Relaxed structures from a DFT study of cyclo[CH2CH2CH2CH2CH2CH2] adsorbed on Co(0001)

They can include metastable forms and reference structures, such as a clean host or a free molecule. Learned potentials proposed many of the starting structures, and made any amorphous part.

A slab (C6Co64H12, net moment 103.9 μB), relaxed in rev-vdW-DF2 with the first 32 atoms held:
82
Lattice="9.913 0 0 -4.9565 8.5849 0 0 0 25" pbc="T T F"
Co 0 1.431 6
Co 2.478 1.431 6
Co 4.957 1.431 6
Co 7.435 1.431 6
Co -1.239 3.577 6
Co 1.239 3.577 6
Co 3.717 3.577 6
Co 6.196 3.577 6
Co -2.478 5.723 6
Co 0 5.723 6
Co 2.478 5.723 6
Co 4.957 5.723 6
Co -3.717 7.87 6
Co -1.239 7.87 6
Co 1.239 7.87 6
Co 3.717 7.87 6
Co 1.239 0.715 8.001
Co 3.717 0.715 8.001
Co 6.196 0.715 8.001
Co 8.674 0.715 8.001
Co 0 2.862 8.001
Co 2.478 2.862 8.001
Co 4.957 2.862 8.001
Co 7.435 2.862 8.001
Co -1.239 5.008 8.001
Co 1.239 5.008 8.001
Co 3.717 5.008 8.001
Co 6.196 5.008 8.001
Co -2.478 7.154 8.001
Co 0 7.154 8.001
Co 2.478 7.154 8.001
Co 4.957 7.154 8.001
Co 0.011 1.427 10.04
Co 2.491 1.424 10.043
Co 4.967 1.423 10.047
Co 7.443 1.424 10.042
Co -1.228 3.572 10.04
Co 1.249 3.571 10.041
Co 3.727 3.572 10.038
Co 6.206 3.572 10.037
Co -2.468 5.718 10.038
Co 0.011 5.721 10.043
Co 2.489 5.717 10.038
Co 4.967 5.718 10.04
Co -3.707 7.864 10.039
Co -1.227 7.865 10.047
Co 1.248 7.865 10.047
Co 3.729 7.864 10.038
Co 1.24 0.711 11.979
Co 3.716 0.716 11.994
Co 6.211 0.718 11.994
Co 8.688 0.712 11.977
Co 0.008 2.858 11.984
Co 2.483 2.864 11.979
Co 4.963 2.871 11.972
Co 7.446 2.865 11.977
Co -1.235 5 11.979
Co 1.25 4.999 11.978
Co 3.725 5.005 11.985
Co 6.203 5.005 11.984
Co -2.48 7.145 11.974
Co 0.008 7.142 11.994
Co 2.496 7.145 11.973
Co 4.964 7.15 11.985
H 6.271 0.823 14.142
H 3.648 0.75 14.172
H 0.062 7.1 14.179
C 3.712 0.735 15.292
C 6.235 0.802 15.264
H 4.927 2.535 15.295
C 0.074 7.168 15.299
H 2.229 7.436 15.305
H -2.091 7.322 15.363
H 2.793 1.239 15.635
H 7.133 1.353 15.585
H 0.106 6.123 15.647
C 4.959 1.512 15.71
C -1.21 7.863 15.748
C 1.331 7.929 15.715
H 4.969 1.618 16.811
H 1.427 7.894 16.817
H -1.274 7.827 16.852

A slab (C6Co64H12, net moment 103.9 μB), relaxed in rev-vdW-DF2 with the first 32 atoms held:
82
Lattice="9.913 0 0 -4.9565 8.5849 0 0 0 25" pbc="T T F"
Co 0 1.431 6
Co 2.478 1.431 6
Co 4.957 1.431 6
Co 7.435 1.431 6
Co -1.239 3.577 6
Co 1.239 3.577 6
Co 3.717 3.577 6
Co 6.196 3.577 6
Co -2.478 5.723 6
Co 0 5.723 6
Co 2.478 5.723 6
Co 4.957 5.723 6
Co -3.717 7.87 6
Co -1.239 7.87 6
Co 1.239 7.87 6
Co 3.717 7.87 6
Co 1.239 0.715 8.001
Co 3.717 0.715 8.001
Co 6.196 0.715 8.001
Co 8.674 0.715 8.001
Co 0 2.862 8.001
Co 2.478 2.862 8.001
Co 4.957 2.862 8.001
Co 7.435 2.862 8.001
Co -1.239 5.008 8.001
Co 1.239 5.008 8.001
Co 3.717 5.008 8.001
Co 6.196 5.008 8.001
Co -2.478 7.154 8.001
Co 0 7.154 8.001
Co 2.478 7.154 8.001
Co 4.957 7.154 8.001
Co 0.011 1.426 10.041
Co 2.491 1.424 10.043
Co 4.967 1.423 10.047
Co 7.443 1.423 10.042
Co -1.228 3.571 10.04
Co 1.248 3.57 10.041
Co 3.727 3.571 10.038
Co 6.206 3.572 10.038
Co -2.468 5.717 10.038
Co 0.01 5.72 10.042
Co 2.489 5.717 10.038
Co 4.967 5.717 10.04
Co -3.708 7.864 10.038
Co -1.227 7.865 10.047
Co 1.248 7.864 10.047
Co 3.728 7.864 10.038
Co 1.24 0.711 11.979
Co 3.716 0.716 11.994
Co 6.21 0.716 11.994
Co 8.687 0.711 11.978
Co 0.007 2.857 11.985
Co 2.483 2.863 11.979
Co 4.963 2.869 11.973
Co 7.444 2.863 11.978
Co -1.236 4.998 11.978
Co 1.25 4.998 11.978
Co 3.725 5.004 11.985
Co 6.202 5.004 11.984
Co -2.482 7.144 11.973
Co 0.007 7.141 11.994
Co 2.496 7.144 11.973
Co 4.964 7.149 11.985
H 3.645 0.748 14.167
H 6.268 0.755 14.165
H 0.003 7.063 14.159
C 3.695 0.716 15.288
C 6.219 0.721 15.286
H 4.953 2.485 15.33
C 0.005 7.118 15.28
H -2.156 7.323 15.318
H 2.165 7.332 15.312
H 2.785 1.238 15.627
H 7.127 1.246 15.625
H 0.008 6.067 15.614
C 4.956 1.456 15.73
C -1.267 7.837 15.723
C 1.275 7.842 15.72
H 4.956 1.545 16.833
H -1.347 7.786 16.825
H 1.358 7.791 16.822

A slab (C6Co64H12, net moment 103.9 μB), relaxed in rev-vdW-DF2 with the first 32 atoms held:
82
Lattice="9.913 0 0 -4.9565 8.5849 0 0 0 25" pbc="T T F"
Co 0 1.431 6
Co 2.478 1.431 6
Co 4.957 1.431 6
Co 7.435 1.431 6
Co -1.239 3.577 6
Co 1.239 3.577 6
Co 3.717 3.577 6
Co 6.196 3.577 6
Co -2.478 5.723 6
Co 0 5.723 6
Co 2.478 5.723 6
Co 4.957 5.723 6
Co -3.717 7.87 6
Co -1.239 7.87 6
Co 1.239 7.87 6
Co 3.717 7.87 6
Co 1.239 0.715 8.001
Co 3.717 0.715 8.001
Co 6.196 0.715 8.001
Co 8.674 0.715 8.001
Co 0 2.862 8.001
Co 2.478 2.862 8.001
Co 4.957 2.862 8.001
Co 7.435 2.862 8.001
Co -1.239 5.008 8.001
Co 1.239 5.008 8.001
Co 3.717 5.008 8.001
Co 6.196 5.008 8.001
Co -2.478 7.154 8.001
Co 0 7.154 8.001
Co 2.478 7.154 8.001
Co 4.957 7.154 8.001
Co 0.011 1.426 10.041
Co 2.491 1.424 10.043
Co 4.966 1.423 10.047
Co 7.443 1.424 10.042
Co -1.228 3.571 10.04
Co 1.249 3.57 10.041
Co 3.727 3.572 10.038
Co 6.206 3.572 10.038
Co -2.468 5.717 10.038
Co 0.011 5.72 10.042
Co 2.489 5.717 10.038
Co 4.967 5.718 10.04
Co -3.707 7.864 10.038
Co -1.227 7.864 10.047
Co 1.248 7.865 10.046
Co 3.729 7.864 10.038
Co 1.24 0.711 11.979
Co 3.716 0.715 11.994
Co 6.21 0.717 11.994
Co 8.687 0.711 11.978
Co 0.007 2.858 11.984
Co 2.483 2.863 11.979
Co 4.963 2.869 11.973
Co 7.445 2.864 11.977
Co -1.235 4.999 11.978
Co 1.25 4.998 11.978
Co 3.725 5.004 11.985
Co 6.202 5.004 11.984
Co -2.481 7.143 11.973
Co 0.008 7.141 11.994
Co 2.496 7.145 11.973
Co 4.964 7.149 11.985
H 3.623 0.694 14.168
H 6.243 0.817 14.156
H 0.079 7.07 14.165
C 3.679 0.67 15.289
C 6.201 0.785 15.277
H 4.86 2.493 15.317
C 0.082 7.129 15.285
H -2.086 7.24 15.333
H 2.232 7.437 15.308
H 2.749 1.154 15.629
H 7.086 1.351 15.61
H 0.132 6.081 15.624
C 4.908 1.467 15.722
C -1.218 7.795 15.731
C 1.322 7.91 15.717
H 4.909 1.562 16.824
H -1.291 7.746 16.834
H 1.412 7.867 16.819

A slab (C6Co64H12, net moment 103.9 μB), relaxed in rev-vdW-DF2 with the first 32 atoms held:
82
Lattice="9.913 0 0 -4.9565 8.5849 0 0 0 25" pbc="T T F"
Co 0 1.431 6
Co 2.478 1.431 6
Co 4.957 1.431 6
Co 7.435 1.431 6
Co -1.239 3.577 6
Co 1.239 3.577 6
Co 3.717 3.577 6
Co 6.196 3.577 6
Co -2.478 5.723 6
Co 0 5.723 6
Co 2.478 5.723 6
Co 4.957 5.723 6
Co -3.717 7.87 6
Co -1.239 7.87 6
Co 1.239 7.87 6
Co 3.717 7.87 6
Co 1.239 0.715 8.001
Co 3.717 0.715 8.001
Co 6.196 0.715 8.001
Co 8.674 0.715 8.001
Co 0 2.862 8.001
Co 2.478 2.862 8.001
Co 4.957 2.862 8.001
Co 7.435 2.862 8.001
Co -1.239 5.008 8.001
Co 1.239 5.008 8.001
Co 3.717 5.008 8.001
Co 6.196 5.008 8.001
Co -2.478 7.154 8.001
Co 0 7.154 8.001
Co 2.478 7.154 8.001
Co 4.957 7.154 8.001
Co 0.013 1.424 10.043
Co 2.489 1.423 10.047
Co 4.965 1.424 10.042
Co 7.446 1.426 10.041
Co -1.23 3.57 10.041
Co 1.249 3.572 10.038
Co 3.728 3.572 10.038
Co 6.207 3.571 10.04
Co -2.468 5.72 10.042
Co 0.011 5.717 10.038
Co 2.489 5.718 10.04
Co 4.967 5.717 10.038
Co -3.705 7.865 10.047
Co -1.23 7.864 10.046
Co 1.25 7.864 10.038
Co 3.727 7.864 10.038
Co 1.238 0.716 11.994
Co 3.733 0.716 11.994
Co 6.21 0.711 11.977
Co 8.675 0.711 11.979
Co 0.005 2.863 11.979
Co 2.486 2.87 11.973
Co 4.967 2.863 11.977
Co 7.442 2.858 11.985
Co -1.228 4.998 11.978
Co 1.247 5.004 11.985
Co 3.724 5.004 11.984
Co 6.199 4.999 11.978
Co -2.471 7.141 11.994
Co 0.018 7.144 11.973
Co 2.486 7.149 11.985
Co 4.954 7.144 11.973
H 1.185 0.757 14.166
H 3.808 0.758 14.158
H -2.464 7.07 14.161
C 1.237 0.729 15.287
C 3.761 0.727 15.279
H 2.501 2.495 15.32
C -2.459 7.127 15.282
H -0.298 7.336 15.307
H 5.294 7.338 15.326
H 0.33 1.254 15.627
H 4.672 1.251 15.613
H -2.458 6.077 15.619
C 2.501 1.467 15.723
C -1.185 7.849 15.716
C -3.728 7.851 15.727
H 2.505 1.56 16.826
H -3.804 7.804 16.829
H -1.099 7.801 16.818

A slab (C6Co64H12, net moment 103.9 μB), relaxed in rev-vdW-DF2 with the first 32 atoms held:
82
Lattice="9.913 0 0 -4.9565 8.5849 0 0 0 25" pbc="T T F"
Co 0 1.431 6
Co 2.478 1.431 6
Co 4.957 1.431 6
Co 7.435 1.431 6
Co -1.239 3.577 6
Co 1.239 3.577 6
Co 3.717 3.577 6
Co 6.196 3.577 6
Co -2.478 5.723 6
Co 0 5.723 6
Co 2.478 5.723 6
Co 4.957 5.723 6
Co -3.717 7.87 6
Co -1.239 7.87 6
Co 1.239 7.87 6
Co 3.717 7.87 6
Co 1.239 0.715 8.001
Co 3.717 0.715 8.001
Co 6.196 0.715 8.001
Co 8.674 0.715 8.001
Co 0 2.862 8.001
Co 2.478 2.862 8.001
Co 4.957 2.862 8.001
Co 7.435 2.862 8.001
Co -1.239 5.008 8.001
Co 1.239 5.008 8.001
Co 3.717 5.008 8.001
Co 6.196 5.008 8.001
Co -2.478 7.154 8.001
Co 0 7.154 8.001
Co 2.478 7.154 8.001
Co 4.957 7.154 8.001
Co 0.01 1.425 10.038
Co 2.49 1.426 10.047
Co 4.966 1.426 10.047
Co 7.446 1.425 10.038
Co -1.228 3.572 10.041
Co 1.252 3.57 10.043
Co 3.728 3.569 10.047
Co 6.204 3.57 10.042
Co -2.467 5.717 10.04
Co 0.01 5.716 10.041
Co 2.488 5.718 10.038
Co 4.967 5.718 10.038
Co -3.707 7.863 10.038
Co -1.229 7.866 10.042
Co 1.25 7.863 10.038
Co 3.728 7.864 10.04
Co 1.236 0.705 11.973
Co 3.725 0.702 11.994
Co 6.213 0.706 11.973
Co 8.681 0.711 11.985
Co 0.001 2.857 11.979
Co 2.477 2.862 11.994
Co 4.971 2.863 11.994
Co 7.449 2.857 11.978
Co -1.232 5.004 11.985
Co 1.244 5.009 11.979
Co 3.724 5.016 11.973
Co 6.206 5.01 11.978
Co -2.474 7.145 11.978
Co 0.011 7.144 11.978
Co 2.486 7.15 11.985
Co 4.963 7.15 11.984
H 3.75 0.626 14.162
H 2.406 2.878 14.169
H 5.028 2.919 14.16
C 3.753 0.683 15.283
H 1.59 0.861 15.327
H 5.911 0.924 15.309
C 2.46 2.85 15.289
C 4.983 2.887 15.281
H 3.695 4.635 15.324
H 1.544 3.361 15.629
H 5.886 3.425 15.616
H -1.186 8.218 15.62
C 2.473 1.387 15.728
C 5.016 1.424 15.718
C 3.712 3.607 15.726
H 2.398 1.339 16.831
H 5.102 1.377 16.82
H 3.714 3.699 16.828
